Trigonal V3Ru4Zn from first principles

The starting structure is a guess, made by putting other elements into another crystal's structure, and relaxing or resizing it with learned potentials.

r2SCAN: meta-GGA DFT, gave the structure
HSE06: hybrid DFT, relaxed for itself
PBEsol: plane-wave DFT, relaxed for itself
PET-OMat-S: machine-learned potential, relaxed for itself

Computing times, on virtual CPUs of a shared AMD EPYC server
Method | k-points | One run
r2SCAN | 11×11×11 | 82 s on 1 CPU
PBEsol | 11×11×11 | 63 s on 1 CPU
r2SCAN+SOC | 11×11×11 | 1.9 min on 2 CPUs
HSE06 | 9×9×9 | 44 s on 12 CPUs
PET-OMat-S | n/a | under 1 s on 1 CPU
One run is the wall time to compute the 8-atom cell from scratch, at fixed geometry with those k-points, plus any analysis of its bands, orbitals and charges, which differs between methods.

HSE06 tends to make a metal's bands too wide and its moments too large, so a GGA is often nearer to measurement. The density of states is a broadened average over interpolated bands, and can be 20% or more from the value at the Fermi level itself.

The crystal is trigonal (R-3m). Its primitive cell in POSCAR format:
V3Ru4Zn
1.0
-4.2167 0 0
2.1083 -3.6518 0
2.1083 1.2173 6.8906
V Zn Ru
3 1 4
Direct
0 0 0
0.4929 0.2465 0.7394
0.5071 0.7535 0.2606
0 0.5 0.5
0.2434 0.1217 0.3651
0.7566 0.8783 0.6349
0.7436 0.3718 0.1153
0.2564 0.6282 0.8847

At 0 K, PBEsol finds no imaginary vibration at the zone centre.

Property | Method and value
Formation energy (eV/atom) | r2SCAN gives −0.377, HSE06 gives −0.481, PBEsol gives −0.298, PET-OMat-S gives −0.286
Volume per atom (Å³) | r2SCAN gives 13.26, HSE06 gives 13.12, PBEsol gives 13.06, PET-OMat-S gives 13.58
Bulk modulus (GPa) | r2SCAN gives 260, PBEsol gives 266, PET-OMat-S gives 225
Density of states at E_F (states/eV per atom) | r2SCAN gives 0.66, HSE06 gives 0.58, PBEsol gives 0.59
Shear modulus (GPa) | r2SCAN gives 118, PBEsol gives 116, PET-OMat-S gives 98
Debye temperature from elasticity (K) | r2SCAN gives 488, PBEsol gives 484, PET-OMat-S gives 448
Highest phonon at Γ (cm⁻¹) | PBEsol gives 264, PET-OMat-S gives 244

It has no band gap in r2SCAN, and the states at the Fermi level are mainly V d and Ru d. It has none in HSE06 either.